Relaxed structures from a DFT study of CH2 adsorbed on amorphous Al2O3 with 7.2 OH per nm²

They can include metastable forms and reference structures, such as a clean host or a free molecule. Learned potentials proposed many of the starting structures, and made any amorphous part.

A slab (Al36CH16O61), relaxed in r2SCAN+rVV10 with the first 52 atoms held:
114
Lattice="10.3634 0 0 -0.0736 10.699 0 0 0 29" pbc="T T F"
H 0.559 4.656 5
H 9.607 0.713 5.199
H 5.632 10.403 5.731
O 0.467 5.129 5.829
O 9.748 10.666 5.761
H 9.216 6.821 6.071
O 5.081 10.394 6.52
H 5.85 3.325 6.611
H 1.074 0.032 6.696
O 8.667 6.339 6.703
O 9.895 2.857 6.856
O 7.309 9.059 6.923
O 7.394 1.112 7.008
O 5.21 2.731 7.013
O 2.407 3.369 7.13
Al 9.449 4.684 7.081
Al 1.776 5.05 7.104
O 2.843 6.349 7.106
Al 8.641 10.293 7.097
O 1.708 0.529 7.281
Al 1.059 2.227 7.485
Al 5.694 1.061 7.626
O 7.882 4.029 7.639
O 9.609 8.793 7.656
Al 8.473 2.212 7.85
Al 5.698 9.097 7.78
Al 8.071 7.673 7.858
O 3.776 9.044 8.201
Al 3.864 3.176 8.336
O 0.419 4.942 8.326
O 9.387 0.712 8.424
Al 3.141 7.388 8.432
O 4.031 1.361 8.509
O 6.329 7.542 8.528
Al 2.936 10.63 8.5
O 5.972 10.427 8.972
Al 6.879 4.149 9.114
O 0.801 2.328 9.245
O 5.134 4.168 9.174
Al 10.305 8.272 9.16
O 1.593 7.613 9.329
O 9.011 7.104 9.36
O 7.605 2.534 9.503
O 2.728 4.054 9.619
Al 0.226 0.58 9.739
O 4.096 6.629 9.674
Al 0.954 4.024 9.782
O 1.936 10.629 9.955
O 7.274 5.504 10.122
Al 5.875 6.843 10.183
O 9.971 9.604 10.252
Al 4.009 4.947 10.604
Al 5.902 10.124 10.637
Al 8.89 5.943 10.694
O 10.04 4.56 10.935
Al 8.063 1.81 11.1
Al 1.971 7.266 11.08
O 9.786 1.308 11.227
O 6.378 8.448 11.193
O 4.393 10.522 11.477
O 6.88 0.575 11.58
O 2.473 5.656 11.573
O 5.23 5.975 11.63
O 0.24 7.42 11.654
Al 2.558 10.398 11.67
O 4.52 3.561 11.759
Al 10.08 9.137 11.902
O 2.729 8.527 12.052
O 7.669 3.148 12.178
O 2.341 1.421 12.281
O 8.58 5.916 12.513
O 0.902 10.191 12.558
Al 6.021 3.346 12.747
Al 0.463 1.17 12.824
Al 3.489 2.592 12.835
Al 9.618 4.346 12.771
Al 7.043 8.496 12.877
Al 5.342 0.246 13.005
O 8.796 8.616 12.969
O 0.263 2.929 13.261
Al 2.24 5.362 13.313
Al 5.102 6.144 13.335
Al 9.932 7.019 13.441
O 5.098 1.921 13.503
O 0.514 5.495 13.513
H 1.176 3.26 13.612
O 9.226 0.92 13.754
O 2.625 3.755 13.786
O 6.469 7.141 13.824
O 6.577 9.982 13.789
O 6.034 4.708 13.914
O 3.465 6.594 13.901
Al 2.803 8.36 13.913
O 3.885 9.992 13.878
Al 7.624 5.617 14.103
O 0.945 8.013 14.166
O 8.643 4.114 14.382
Al 8.004 10.646 14.621
Al 9.169 2.459 14.766
H 3.899 10.079 14.846
O 1.233 1.219 14.867
O 8.839 6.724 14.943
H 0.734 8.434 15.007
H 1.606 0.419 15.255
H 8.563 7.579 15.328
O 7.667 1.526 15.503
H 6.8 1.894 15.685
O 2.873 8.775 15.669
O 8.586 9.433 15.733
C 0.399 1.942 15.875
H 1.036 2.723 16.3
H 2.743 8.084 16.318
H 0.169 1.232 16.676
H 8.573 9.627 16.67

A slab (Al36CH16O61), relaxed in r2SCAN+rVV10 with the first 52 atoms held:
114
Lattice="10.3634 0 0 -0.0736 10.699 0 0 0 29" pbc="T T F"
H 0.559 4.656 5
H 9.607 0.713 5.199
H 5.632 10.403 5.731
O 0.467 5.129 5.829
O 9.748 10.666 5.761
H 9.216 6.821 6.071
O 5.081 10.394 6.52
H 5.85 3.325 6.611
H 1.074 0.032 6.696
O 8.667 6.339 6.703
O 9.895 2.857 6.856
O 7.309 9.059 6.923
O 7.394 1.112 7.008
O 5.21 2.731 7.013
O 2.407 3.369 7.13
Al 9.449 4.684 7.081
Al 1.776 5.05 7.104
O 2.843 6.349 7.106
Al 8.641 10.293 7.097
O 1.708 0.529 7.281
Al 1.059 2.227 7.485
Al 5.694 1.061 7.626
O 7.882 4.029 7.639
O 9.609 8.793 7.656
Al 8.473 2.212 7.85
Al 5.698 9.097 7.78
Al 8.071 7.673 7.858
O 3.776 9.044 8.201
Al 3.864 3.176 8.336
O 0.419 4.942 8.326
O 9.387 0.712 8.424
Al 3.141 7.388 8.432
O 4.031 1.361 8.509
O 6.329 7.542 8.528
Al 2.936 10.63 8.5
O 5.972 10.427 8.972
Al 6.879 4.149 9.114
O 0.801 2.328 9.245
O 5.134 4.168 9.174
Al 10.305 8.272 9.16
O 1.593 7.613 9.329
O 9.011 7.104 9.36
O 7.605 2.534 9.503
O 2.728 4.054 9.619
Al 0.226 0.58 9.739
O 4.096 6.629 9.674
Al 0.954 4.024 9.782
O 1.936 10.629 9.955
O 7.274 5.504 10.122
Al 5.875 6.843 10.183
O 9.971 9.604 10.252
Al 4.009 4.947 10.604
Al 5.917 10.164 10.649
Al 8.889 5.931 10.693
O 10.028 4.548 10.928
Al 8.062 1.839 11.088
Al 1.98 7.273 11.092
O 6.379 8.453 11.136
O 9.763 1.302 11.228
O 4.423 10.527 11.53
O 6.941 0.586 11.569
O 2.466 5.648 11.562
O 5.225 5.989 11.622
O 0.238 7.445 11.704
Al 2.58 10.392 11.689
O 4.59 3.563 11.755
Al 10.086 9.154 11.91
O 2.75 8.523 12.069
O 7.763 3.179 12.209
O 2.377 1.411 12.339
O 8.599 5.971 12.502
O 0.917 10.218 12.515
Al 0.448 1.201 12.722
Al 3.557 2.591 12.826
Al 6.088 3.341 12.795
Al 9.576 4.244 12.783
Al 7.003 8.495 12.802
O 8.736 8.87 12.998
Al 5.32 0.22 13.105
O 0.353 2.916 13.185
Al 2.267 5.32 13.304
Al 5.095 6.128 13.325
O 5.14 1.921 13.503
H 1.23 3.253 13.549
O 0.543 5.43 13.514
Al 10.023 6.946 13.468
O 2.72 3.745 13.8
O 6.446 7.172 13.785
O 6.568 9.927 13.756
O 6.074 4.742 13.904
O 3.466 6.563 13.879
Al 2.833 8.331 13.946
O 3.833 10.016 13.934
O 9.565 0.801 14.022
Al 7.616 5.757 14.081
O 0.966 8.03 14.176
O 8.631 4.278 14.373
Al 8.228 10.286 14.42
O 8.873 6.799 14.894
H 3.814 10.091 14.905
H 0.733 8.443 15.019
H 8.739 7.673 15.369
O 7.683 1.005 15.516
Al 9.33 1.793 15.53
C 9.204 3.763 15.607
O 3.017 8.609 15.697
O 8.75 9.195 15.702
H 10.145 4.292 15.798
H 7.148 0.845 16.293
H 2.905 7.886 16.312
H 8.533 4.052 16.428
H 9.129 9.634 16.471
O 10.145 0.995 16.832
H 0.512 1.348 17.335

A slab (Al36CH16O61), relaxed in r2SCAN+rVV10 with the first 52 atoms held:
114
Lattice="10.3634 0 0 -0.0736 10.699 0 0 0 29" pbc="T T F"
H 0.559 4.656 5
H 9.607 0.713 5.199
H 5.632 10.403 5.731
O 0.467 5.129 5.829
O 9.748 10.666 5.761
H 9.216 6.821 6.071
O 5.081 10.394 6.52
H 5.85 3.325 6.611
H 1.074 0.032 6.696
O 8.667 6.339 6.703
O 9.895 2.857 6.856
O 7.309 9.059 6.923
O 7.394 1.112 7.008
O 5.21 2.731 7.013
O 2.407 3.369 7.13
Al 9.449 4.684 7.081
Al 1.776 5.05 7.104
O 2.843 6.349 7.106
Al 8.641 10.293 7.097
O 1.708 0.529 7.281
Al 1.059 2.227 7.485
Al 5.694 1.061 7.626
O 7.882 4.029 7.639
O 9.609 8.793 7.656
Al 8.473 2.212 7.85
Al 5.698 9.097 7.78
Al 8.071 7.673 7.858
O 3.776 9.044 8.201
Al 3.864 3.176 8.336
O 0.419 4.942 8.326
O 9.387 0.712 8.424
Al 3.141 7.388 8.432
O 4.031 1.361 8.509
O 6.329 7.542 8.528
Al 2.936 10.63 8.5
O 5.972 10.427 8.972
Al 6.879 4.149 9.114
O 0.801 2.328 9.245
O 5.134 4.168 9.174
Al 10.305 8.272 9.16
O 1.593 7.613 9.329
O 9.011 7.104 9.36
O 7.605 2.534 9.503
O 2.728 4.054 9.619
Al 0.226 0.58 9.739
O 4.096 6.629 9.674
Al 0.954 4.024 9.782
O 1.936 10.629 9.955
O 7.274 5.504 10.122
Al 5.875 6.843 10.183
O 9.971 9.604 10.252
Al 4.009 4.947 10.604
Al 8.887 5.94 10.701
Al 5.953 10.142 10.672
O 10.078 4.571 10.979
Al 8.071 1.774 11.059
Al 1.947 7.252 11.063
O 9.828 1.385 11.207
O 6.33 8.405 11.183
O 7.296 0.289 11.426
O 2.458 5.644 11.571
O 5.224 5.946 11.616
O 4.455 10.579 11.562
O 0.237 7.45 11.688
Al 2.574 10.377 11.726
O 4.486 3.551 11.796
Al 10.028 9.156 11.884
O 2.733 8.507 11.985
O 7.554 2.995 12.197
O 2.279 1.424 12.33
O 8.632 5.947 12.515
O 0.848 10.201 12.572
Al 0.411 1.216 12.712
Al 3.457 2.581 12.846
Al 5.971 3.264 12.812
Al 9.743 4.426 12.836
Al 7.018 8.542 12.838
O 8.784 8.659 13.006
Al 4.996 0.095 13.302
Al 2.283 5.358 13.305
Al 5.131 6.132 13.309
O 0.307 2.939 13.371
Al 9.957 7.098 13.497
O 4.988 1.86 13.556
O 0.583 5.592 13.594
H 1.247 3.257 13.711
O 2.62 3.752 13.829
O 6.481 7.15 13.781
Al 2.84 8.364 13.834
O 6.472 10.002 13.758
O 9.396 0.923 13.92
O 6.039 4.7 13.915
O 3.484 6.595 13.881
O 3.54 9.959 13.939
Al 7.634 5.639 14.062
O 8.665 4.165 14.309
O 1.001 8.145 14.263
H 0.686 9.056 14.37
Al 8.015 0 14.542
Al 9.135 2.522 14.812
O 8.83 6.758 14.95
O 7.53 1.619 15.235
H 8.521 7.602 15.337
H 6.761 1.907 15.725
O 8.365 9.497 15.735
O 3.204 8.209 15.835
H 3.006 7.322 16.154
O 10.05 2.469 16.272
H 2.907 10.157 16.298
H 8.83 9.799 16.517
H 0.134 3.26 16.57
C 2.694 9.196 16.754
H 1.618 9.073 16.886
H 3.209 9.103 17.709

A slab (Al36CH16O61), relaxed in r2SCAN+rVV10 with the first 52 atoms held:
114
Lattice="10.3634 0 0 -0.0736 10.699 0 0 0 29" pbc="T T F"
H 0.559 4.656 5
H 9.607 0.713 5.199
H 5.632 10.403 5.731
O 0.467 5.129 5.829
O 9.748 10.666 5.761
H 9.216 6.821 6.071
O 5.081 10.394 6.52
H 5.85 3.325 6.611
H 1.074 0.032 6.696
O 8.667 6.339 6.703
O 9.895 2.857 6.856
O 7.309 9.059 6.923
O 7.394 1.112 7.008
O 5.21 2.731 7.013
O 2.407 3.369 7.13
Al 9.449 4.684 7.081
Al 1.776 5.05 7.104
O 2.843 6.349 7.106
Al 8.641 10.293 7.097
O 1.708 0.529 7.281
Al 1.059 2.227 7.485
Al 5.694 1.061 7.626
O 7.882 4.029 7.639
O 9.609 8.793 7.656
Al 8.473 2.212 7.85
Al 5.698 9.097 7.78
Al 8.071 7.673 7.858
O 3.776 9.044 8.201
Al 3.864 3.176 8.336
O 0.419 4.942 8.326
O 9.387 0.712 8.424
Al 3.141 7.388 8.432
O 4.031 1.361 8.509
O 6.329 7.542 8.528
Al 2.936 10.63 8.5
O 5.972 10.427 8.972
Al 6.879 4.149 9.114
O 0.801 2.328 9.245
O 5.134 4.168 9.174
Al 10.305 8.272 9.16
O 1.593 7.613 9.329
O 9.011 7.104 9.36
O 7.605 2.534 9.503
O 2.728 4.054 9.619
Al 0.226 0.58 9.739
O 4.096 6.629 9.674
Al 0.954 4.024 9.782
O 1.936 10.629 9.955
O 7.274 5.504 10.122
Al 5.875 6.843 10.183
O 9.971 9.604 10.252
Al 4.009 4.947 10.604
Al 5.888 10.123 10.642
Al 8.892 5.933 10.701
O 10.055 4.546 10.954
Al 8.016 1.817 11.088
Al 1.988 7.268 11.084
O 9.745 1.331 11.209
O 6.371 8.449 11.192
O 4.388 10.534 11.5
O 6.892 0.552 11.576
O 2.476 5.65 11.569
O 5.235 5.971 11.621
O 0.266 7.422 11.664
Al 2.552 10.397 11.689
O 4.512 3.569 11.768
Al 10.092 9.124 11.898
O 2.734 8.533 12.064
O 7.632 3.126 12.177
O 2.307 1.428 12.322
O 8.611 5.927 12.511
O 0.878 10.225 12.532
Al 0.397 1.206 12.71
Al 3.491 2.588 12.831
Al 6.011 3.334 12.778
Al 9.672 4.36 12.81
Al 7.06 8.505 12.873
Al 5.34 0.234 13.045
O 8.812 8.618 12.961
O 0.301 2.914 13.346
Al 2.266 5.354 13.313
Al 5.127 6.14 13.325
O 5.071 1.913 13.495
O 0.546 5.511 13.535
Al 9.956 7.038 13.46
H 1.245 3.25 13.662
O 2.623 3.738 13.8
O 6.488 7.143 13.806
O 6.612 9.989 13.787
O 9.396 0.918 13.915
O 6.043 4.713 13.918
O 3.491 6.567 13.88
Al 2.845 8.335 13.934
O 3.876 9.994 13.906
Al 7.64 5.627 14.094
O 0.981 8.043 14.176
O 8.651 4.135 14.342
Al 8.038 10.657 14.649
Al 9.155 2.504 14.858
O 8.852 6.74 14.942
H 3.88 10.067 14.878
H 0.836 8.36 15.076
H 8.566 7.585 15.347
O 7.6 1.558 15.357
O 3.007 8.615 15.692
O 8.473 9.422 15.792
H 6.068 2.722 16.106
O 10.076 2.456 16.304
H 3.056 7.87 16.29
C 6.699 1.887 16.413
H 6.063 1.028 16.638
H 0.263 3.191 16.57
H 8.966 9.675 16.574
H 7.266 2.157 17.307

A slab (Al36CH16O61), relaxed in r2SCAN+rVV10 with the first 52 atoms held:
114
Lattice="10.3634 0 0 -0.0736 10.699 0 0 0 29" pbc="T T F"
H 0.559 4.656 5
H 9.607 0.713 5.199
H 5.632 10.403 5.731
O 0.467 5.129 5.829
O 9.748 10.666 5.761
H 9.216 6.821 6.071
O 5.081 10.394 6.52
H 5.85 3.325 6.611
H 1.074 0.032 6.696
O 8.667 6.339 6.703
O 9.895 2.857 6.856
O 7.309 9.059 6.923
O 7.394 1.112 7.008
O 5.21 2.731 7.013
O 2.407 3.369 7.13
Al 9.449 4.684 7.081
Al 1.776 5.05 7.104
O 2.843 6.349 7.106
Al 8.641 10.293 7.097
O 1.708 0.529 7.281
Al 1.059 2.227 7.485
Al 5.694 1.061 7.626
O 7.882 4.029 7.639
O 9.609 8.793 7.656
Al 8.473 2.212 7.85
Al 5.698 9.097 7.78
Al 8.071 7.673 7.858
O 3.776 9.044 8.201
Al 3.864 3.176 8.336
O 0.419 4.942 8.326
O 9.387 0.712 8.424
Al 3.141 7.388 8.432
O 4.031 1.361 8.509
O 6.329 7.542 8.528
Al 2.936 10.63 8.5
O 5.972 10.427 8.972
Al 6.879 4.149 9.114
O 0.801 2.328 9.245
O 5.134 4.168 9.174
Al 10.305 8.272 9.16
O 1.593 7.613 9.329
O 9.011 7.104 9.36
O 7.605 2.534 9.503
O 2.728 4.054 9.619
Al 0.226 0.58 9.739
O 4.096 6.629 9.674
Al 0.954 4.024 9.782
O 1.936 10.629 9.955
O 7.274 5.504 10.122
Al 5.875 6.843 10.183
O 9.971 9.604 10.252
Al 4.009 4.947 10.604
Al 5.888 10.123 10.643
Al 8.892 5.933 10.7
O 10.055 4.546 10.954
Al 8.016 1.817 11.088
Al 1.987 7.268 11.083
O 9.745 1.331 11.209
O 6.37 8.448 11.191
O 4.388 10.534 11.501
O 6.892 0.552 11.576
O 2.476 5.649 11.569
O 5.235 5.971 11.621
O 0.266 7.422 11.664
Al 2.551 10.396 11.689
O 4.512 3.569 11.768
Al 10.092 9.124 11.898
O 2.734 8.533 12.064
O 7.633 3.125 12.178
O 2.306 1.428 12.322
O 8.611 5.926 12.511
O 0.877 10.225 12.532
Al 0.397 1.205 12.711
Al 3.491 2.588 12.831
Al 6.011 3.333 12.778
Al 9.67 4.359 12.81
Al 7.059 8.504 12.872
Al 5.338 0.233 13.046
O 8.811 8.618 12.961
O 0.3 2.913 13.347
Al 2.265 5.353 13.313
Al 5.126 6.139 13.325
O 5.07 1.913 13.495
O 0.545 5.51 13.535
Al 9.955 7.038 13.46
H 1.243 3.249 13.662
O 2.622 3.738 13.8
O 6.487 7.142 13.806
O 6.61 9.987 13.786
O 9.396 0.916 13.917
O 6.043 4.712 13.918
O 3.49 6.567 13.88
Al 2.843 8.334 13.934
O 3.873 9.994 13.906
Al 7.639 5.627 14.094
O 0.98 8.042 14.175
O 8.65 4.135 14.343
Al 8.037 10.656 14.648
Al 9.152 2.503 14.857
O 8.851 6.74 14.942
H 3.875 10.067 14.878
H 0.836 8.357 15.076
O 7.594 1.558 15.349
H 8.565 7.585 15.346
O 3.004 8.614 15.691
O 8.468 9.421 15.792
H 6.071 2.737 16.092
O 10.07 2.453 16.306
H 3.056 7.87 16.289
C 6.684 1.887 16.397
H 6.028 1.038 16.599
H 0.254 3.188 16.575
H 8.962 9.674 16.574
H 7.242 2.136 17.302
